Relaxed structures: P6/mmm ScB2(10-11) on Fm-3m LaMg3(111)

5 cells of ScB2(10-11) on 3 of LaMg3(111), with [4-51-3] along [1-21]; the film is strained by +2.6% and +0.8% in the plane and −0.3% along its normal. The learned potential PET-MAD placed the film on the substrate, for up to three pairs of terminations. DFT then relaxed up to 6 Å on each side of the interface, with the rest of the substrate held and the rest of the film rigid, and the same atoms of each slab alone.

The interface (60 B, 9 La, 27 Mg and 30 Sc atoms), relaxed in r2SCAN+rVV10:
126
Lattice="0 9.1483 0 -7.9227 -4.5742 0 0 0 38.4" pbc="T T F"
Mg -7.921 -1.518 7.114
Mg -2.64 -1.518 7.114
Mg -5.28 3.056 7.114
Mg -7.921 -4.567 7.679
Mg -5.28 0.007 7.679
Mg -2.639 4.581 7.679
La -5.281 -3.042 8.849
La -7.921 1.533 8.849
La -2.64 1.533 8.849
Mg -7.92 -1.518 10.071
Mg -2.638 -1.518 10.071
Mg -5.279 3.056 10.071
Mg -7.921 -4.574 11.045
Mg -5.28 0 11.045
Mg -2.64 4.575 11.045
Mg -5.282 -3.049 12.133
Mg -2.641 1.525 12.133
Mg 0 6.099 12.133
La -2.641 -1.525 13.211
La -5.282 3.049 13.211
La 0 3.049 13.211
Mg -7.907 -4.558 14.513
Mg -5.253 -0.019 14.528
Mg -2.647 4.548 14.509
Mg -7.913 1.516 15.213
Mg -2.598 1.541 15.386
Mg -5.278 6.045 15.384
Mg -2.562 7.567 16.105
Mg -7.865 -1.635 16.66
Mg -5.17 3.041 16.66
La -4.647 -0.382 17.947
La -2.354 5.114 17.925
La -0.34 8.612 17.928
Mg -7.262 1.131 18.004
Mg -5.938 -3.203 18.503
Mg -2.853 2.148 18.504
B -0.441 6.336 20.122
B -5.102 -1.945 20.297
B -3.523 0.791 20.297
B -2.02 3.566 20.268
B -6.754 4.515 20.268
Sc -7.357 -0.694 20.424
Sc -5.733 2.118 20.426
Sc -2.593 7.579 20.504
Sc -0.993 1.186 20.588
Sc -4.179 4.815 20.588
B -4.826 -0.28 20.824
B -1.681 5.216 20.8
B -0.091 7.97 20.8
B -6.381 -3.029 20.916
B -3.223 2.44 20.917
B -7.387 -2.438 22.284
B -5.814 0.29 22.259
B -4.239 3.016 22.284
B -2.635 5.779 22.29
B -1.056 8.514 22.29
Sc -0.1 6.139 22.594
Sc -4.847 -2.09 22.671
Sc -3.27 0.642 22.671
Sc -1.675 3.409 22.651
Sc -6.446 4.294 22.651
B -7.088 -0.79 22.975
B -0.747 1.022 23.008
B -5.516 1.933 22.976
B -3.915 4.684 23.008
B -2.329 7.426 22.998
B -3.299 -1.163 24.434
B -1.72 1.586 24.433
B -6.485 2.496 24.42
B -0.137 4.342 24.42
B -4.89 5.244 24.433
Sc -7.116 -2.614 24.773
Sc -5.535 0.129 24.766
Sc -3.951 2.869 24.774
Sc -2.362 5.614 24.774
Sc -0.776 8.361 24.774
B -4.589 -2.248 25.139
B -3.004 0.497 25.139
B -7.758 1.412 25.139
B -1.42 3.241 25.139
B -6.173 4.156 25.139
B -5.574 -1.679 26.571
B -3.989 1.065 26.571
B -2.405 3.81 26.571
B -7.158 4.725 26.571
B -0.82 6.554 26.571
Sc -3.034 -1.314 26.926
Sc -7.787 -0.399 26.926
Sc -1.449 1.431 26.926
Sc -6.203 2.345 26.926
Sc -4.618 5.09 26.926
B -6.851 -2.769 27.276
B -5.267 -0.025 27.276
B -3.682 2.72 27.276
B -2.098 5.464 27.276
B -0.513 8.209 27.276
B -7.818 -2.212 28.729
B -1.48 -0.382 28.729
B -6.234 0.533 28.729
B -4.649 3.277 28.729
B -3.065 6.022 28.729
Sc -5.286 -1.844 29.015
Sc -3.701 0.9 29.015
Sc -2.116 3.645 29.015
Sc -6.87 4.56 29.015
Sc -0.532 6.389 29.015
B -2.735 -1.485 29.435
B -7.489 -0.571 29.435
B -1.151 1.259 29.435
B -5.904 2.174 29.435
B -4.32 4.918 29.435
B -3.776 -0.882 30.91
B -2.191 1.862 30.91
B -6.945 2.777 30.91
B -0.607 4.606 30.91
B -5.36 5.521 30.91
Sc -7.556 -2.36 31.243
Sc -1.218 -0.53 31.243
Sc -5.972 0.385 31.243
Sc -4.387 3.129 31.243
Sc -2.803 5.874 31.243
B -5.058 -1.972 31.351
B -3.473 0.772 31.351
B -1.889 3.517 31.351
B -6.642 4.431 31.351
B -0.304 6.261 31.351

The strained slab of P6/mmm ScB2(10-11) alone (60 B and 30 Sc atoms), relaxed in r2SCAN+rVV10:
90
Lattice="0 9.1483 0 -7.9227 -4.5742 0 0 0 24" pbc="T T F"
B -5.073 -1.973 6.503
B -3.488 0.772 6.503
B -1.904 3.516 6.503
B -6.657 4.431 6.503
B -0.319 6.261 6.503
Sc -7.316 -0.677 6.611
Sc -0.978 1.152 6.611
Sc -5.732 2.067 6.611
Sc -4.147 4.811 6.611
Sc -2.563 7.556 6.611
B -6.354 -3.063 6.952
B -4.769 -0.319 6.952
B -3.185 2.426 6.952
B -1.6 5.17 6.952
B -0.016 7.915 6.952
B -7.393 -2.463 8.413
B -5.809 0.281 8.413
B -4.224 3.026 8.413
B -2.64 5.77 8.413
B -1.055 8.515 8.413
Sc -4.832 -2.112 8.827
Sc -3.247 0.632 8.827
Sc -1.663 3.377 8.827
Sc -6.416 4.292 8.827
Sc -0.078 6.121 8.827
B -7.07 -0.82 9.126
B -0.732 1.01 9.126
B -5.485 1.925 9.126
B -3.901 4.669 9.126
B -2.316 7.413 9.126
B -3.274 -1.182 10.57
B -1.689 1.562 10.57
B -6.443 2.477 10.57
B -0.105 4.307 10.57
B -4.859 5.221 10.57
Sc -7.088 -2.639 10.906
Sc -5.503 0.105 10.906
Sc -3.919 2.85 10.906
Sc -2.334 5.594 10.906
Sc -0.75 8.339 10.906
B -4.562 -2.269 11.284
B -2.978 0.476 11.284
B -7.731 1.391 11.284
B -1.393 3.22 11.284
B -6.147 4.135 11.284
B -5.547 -1.7 12.717
B -3.963 1.045 12.717
B -2.378 3.789 12.717
B -7.132 4.704 12.717
B -0.794 6.534 12.717
Sc -3.007 -1.335 13.072
Sc -7.761 -0.42 13.072
Sc -1.423 1.41 13.072
Sc -6.176 2.325 13.072
Sc -4.592 5.069 13.072
B -6.825 -2.79 13.422
B -5.24 -0.046 13.422
B -3.656 2.699 13.422
B -2.071 5.443 13.422
B -0.486 8.188 13.422
B -7.792 -2.232 14.874
B -1.454 -0.403 14.874
B -6.207 0.512 14.874
B -4.623 3.257 14.874
B -3.038 6.001 14.874
Sc -5.259 -1.865 15.161
Sc -3.674 0.88 15.161
Sc -2.09 3.624 15.161
Sc -6.843 4.539 15.161
Sc -0.505 6.369 15.161
B -2.708 -1.506 15.581
B -7.462 -0.591 15.581
B -1.124 1.238 15.581
B -5.878 2.153 15.581
B -4.293 4.898 15.581
B -3.749 -0.903 17.056
B -2.164 1.841 17.056
B -6.918 2.756 17.056
B -0.58 4.586 17.056
B -5.333 5.501 17.056
Sc -7.53 -2.38 17.389
Sc -1.192 -0.551 17.389
Sc -5.945 0.364 17.389
Sc -4.361 3.109 17.389
Sc -2.776 5.853 17.389
B -5.031 -1.993 17.497
B -3.446 0.751 17.497
B -1.862 3.496 17.497
B -6.616 4.411 17.497
B -0.277 6.24 17.497

The interface (60 B, 9 La, 27 Mg and 30 Sc atoms), relaxed in r2SCAN+rVV10:
126
Lattice="0 9.1483 0 -7.9227 -4.5742 0 0 0 38.4" pbc="T T F"
Mg -5.278 -3.044 6.61
Mg -7.919 1.53 6.61
Mg -2.637 1.53 6.61
Mg -7.917 -1.523 7.858
Mg -5.276 3.052 7.858
Mg -2.635 7.626 7.858
Mg -7.918 -4.571 8.137
Mg -5.277 0.003 8.137
Mg -2.636 4.577 8.137
La -5.28 -3.042 9.693
La -7.921 1.532 9.693
La -2.639 1.532 9.693
Mg -7.918 -1.52 10.892
Mg -2.636 -1.52 10.892
Mg -5.277 3.055 10.892
Mg -5.282 0 11.873
Mg 0 0 11.873
Mg -2.641 4.574 11.873
Mg -5.282 -3.049 12.952
Mg -2.641 1.525 12.952
Mg 0 6.099 12.952
La -5.268 3.04 14.042
La -2.651 -1.51 14.142
La -0.019 3.05 14.142
Mg -5.3 0.012 15.224
Mg -7.877 4.547 15.169
Mg -2.662 4.582 15.225
Mg -2.589 1.493 16.104
Mg -5.285 -3.017 16.195
Mg -0.032 6.081 16.194
Mg -5.469 3.154 17.12
Mg -7.768 -1.373 17.454
Mg -2.698 7.406 17.455
La -0.031 0.013 18.482
La -4.963 0.37 18.489
La -2.806 4.106 18.49
B -3.71 2.13 20.678
B -6.873 -3.381 20.78
B -5.273 -0.635 20.84
B -2.097 4.864 20.841
B -0.52 7.623 20.779
Sc -2.73 -0.274 20.933
Sc -7.567 0.683 20.868
Sc -1.139 2.482 20.933
Sc -5.891 3.389 20.903
Sc -4.386 6.193 20.868
B -6.537 -1.726 21.344
B -0.215 0.112 21.326
B -4.977 1.026 21.304
B -3.388 3.778 21.305
B -1.785 6.504 21.344
B -7.56 -1.131 22.724
B -1.229 0.696 22.744
B -5.981 1.61 22.721
B -4.397 4.355 22.721
B -2.812 7.093 22.724
Sc -6.579 -3.534 23.131
Sc -3.413 1.957 23.096
Sc -0.24 7.445 23.13
Sc -4.998 -0.783 23.16
Sc -1.832 4.701 23.16
B -2.498 -0.398 23.447
B -7.247 0.518 23.439
B -0.915 2.343 23.447
B -5.659 3.255 23.44
B -4.083 5.998 23.439
B -5.046 -2.592 24.896
B -3.464 0.163 24.887
B -1.884 2.899 24.887
B -6.635 3.817 24.883
B -0.29 5.647 24.895
Sc -7.274 -1.299 25.224
Sc -0.934 0.526 25.227
Sc -5.691 1.445 25.225
Sc -4.108 4.186 25.225
Sc -2.523 6.929 25.224
B -4.749 -0.931 25.601
B -3.164 1.814 25.601
B -7.918 2.728 25.601
B -1.58 4.558 25.601
B -6.334 5.473 25.601
B -7.319 -3.107 27.033
B -5.734 -0.362 27.033
B -4.149 2.382 27.033
B -2.565 5.127 27.033
B -0.98 7.871 27.033
Sc -4.779 -2.742 27.388
Sc -3.194 0.003 27.388
Sc -1.609 2.747 27.388
Sc -6.363 3.662 27.388
Sc -0.025 5.492 27.388
B -7.011 -1.452 27.738
B -0.673 0.377 27.738
B -5.427 1.292 27.738
B -3.842 4.037 27.738
B -2.258 6.781 27.738
B -3.225 -1.81 29.191
B -1.64 0.935 29.191
B -6.394 1.85 29.191
B -0.056 3.679 29.191
B -4.809 4.594 29.191
Sc -7.03 -3.272 29.478
Sc -5.446 -0.527 29.478
Sc -3.861 2.217 29.478
Sc -2.277 4.962 29.478
Sc -0.692 7.706 29.478
B -2.895 -0.168 29.897
B -7.649 0.746 29.897
B -1.311 2.576 29.897
B -6.064 3.491 29.897
B -4.48 6.235 29.897
B -5.52 -2.31 31.373
B -3.936 0.434 31.373
B -2.351 3.179 31.373
B -7.105 4.094 31.373
B -0.767 5.923 31.373
Sc -7.717 -1.043 31.705
Sc -1.379 0.787 31.705
Sc -6.132 1.702 31.705
Sc -4.548 4.446 31.705
Sc -2.963 7.191 31.705
B -6.802 -3.4 31.813
B -5.218 -0.656 31.813
B -3.633 2.089 31.813
B -2.049 4.833 31.813
B -0.464 7.578 31.813

The interface (60 B, 9 La, 27 Mg and 30 Sc atoms), relaxed in r2SCAN+rVV10:
126
Lattice="0 9.1483 0 -7.9227 -4.5742 0 0 0 38.4" pbc="T T F"
La -7.922 -4.566 6.985
La -5.281 0.008 6.985
La -2.64 4.582 6.985
Mg -5.278 -3.044 8.155
Mg -7.919 1.531 8.155
Mg -2.637 1.53 8.155
Mg -2.642 -1.522 9.092
Mg -5.283 3.053 9.092
Mg -0.001 3.052 9.092
Mg -5.281 0.002 10.182
Mg 0.001 0.002 10.182
Mg -2.64 4.576 10.182
La -5.283 -3.047 11.306
La -2.642 1.527 11.306
La -0.001 6.101 11.306
Mg -2.641 -1.525 12.344
Mg -5.282 3.049 12.344
Mg 0 3.049 12.344
Mg -5.282 0 13.422
Mg 0 0 13.422
Mg -2.641 4.574 13.422
Mg -2.556 1.478 14.52
Mg -7.894 1.644 14.471
Mg -5.337 6.051 14.508
La -7.91 -1.408 15.489
La -5.17 3.024 15.522
La -2.722 7.575 15.51
Mg -7.916 4.568 16.734
Mg -5.181 0.037 17.243
Mg -2.723 4.619 17.256
Mg -7.91 1.306 17.578
Mg -5.431 -3.019 17.798
Mg -2.468 1.558 17.812
Mg -7.904 -1.636 18.631
Mg -5.927 3.003 18.627
Mg -1.983 7.576 18.624
B -7.902 2.369 20.304
B -6.292 -2.228 20.376
B -1.589 2.349 20.378
Sc -7.903 -4.21 20.523
B -4.711 2.345 20.477
B -3.169 6.921 20.486
Sc -6.311 0.364 20.565
Sc -3.19 0.364 20.64
Sc -4.691 4.937 20.627
Sc -1.573 4.939 20.574
B -7.905 -1.667 20.966
B -4.74 -1.672 20.995
B -6.311 2.928 20.964
B -3.145 2.903 20.991
B -1.575 7.499 20.965
B -7.904 -0.491 22.375
B -4.745 -0.496 22.392
B -1.562 -0.487 22.383
B -6.321 4.086 22.38
B -3.143 4.08 22.393
Sc -7.905 2.058 22.733
Sc -6.325 -2.519 22.761
Sc -4.737 2.049 22.794
Sc -1.562 2.056 22.763
Sc -3.15 6.623 22.799
B -7.904 -4.511 23.081
B -6.326 0.061 23.092
B -3.149 0.059 23.106
B -4.738 4.633 23.103
B -1.562 4.635 23.093
B -7.905 -3.383 24.525
B -6.328 1.19 24.528
B -3.148 1.187 24.536
B -4.742 5.759 24.537
B -1.56 5.765 24.529
Sc -7.908 -0.821 24.871
Sc -4.742 -0.819 24.875
Sc -1.564 -0.82 24.871
Sc -6.327 3.756 24.871
Sc -3.151 3.757 24.875
B -6.322 -2.821 25.242
B -7.906 1.753 25.242
B -4.737 1.753 25.242
B -1.568 1.753 25.242
B -3.153 6.327 25.242
B -6.322 -1.684 26.675
B -3.153 -1.684 26.675
B -7.906 2.89 26.675
B -4.737 2.89 26.675
B -1.568 2.89 26.675
Sc -7.908 -3.701 27.03
Sc -6.323 0.873 27.03
Sc -3.154 0.873 27.03
Sc -4.739 5.447 27.03
Sc -1.57 5.447 27.03
B -7.908 -1.123 27.38
B -4.739 -1.123 27.38
B -6.323 3.451 27.38
B -3.154 3.451 27.38
B -1.57 8.025 27.38
B -7.907 -0.007 28.832
B -4.738 -0.006 28.832
B -1.569 -0.007 28.832
B -6.323 4.568 28.832
B -3.154 4.568 28.832
Sc -6.323 -2.016 29.119
Sc -7.907 2.558 29.119
Sc -4.739 2.558 29.119
Sc -1.569 2.558 29.119
Sc -3.154 7.132 29.119
B -7.909 -4.045 29.539
B -6.324 0.529 29.539
B -3.155 0.529 29.539
B -4.74 5.103 29.539
B -1.571 5.103 29.539
B -7.911 -2.843 31.014
B -6.326 1.731 31.014
B -3.157 1.731 31.014
B -4.742 6.305 31.014
B -1.573 6.305 31.014
Sc -7.91 -0.307 31.347
Sc -4.741 -0.307 31.347
Sc -1.572 -0.307 31.347
Sc -6.326 4.267 31.347
Sc -3.156 4.267 31.347
B -6.326 -2.278 31.455
B -7.91 2.296 31.455
B -4.741 2.297 31.455
B -1.572 2.296 31.455
B -3.157 6.871 31.455
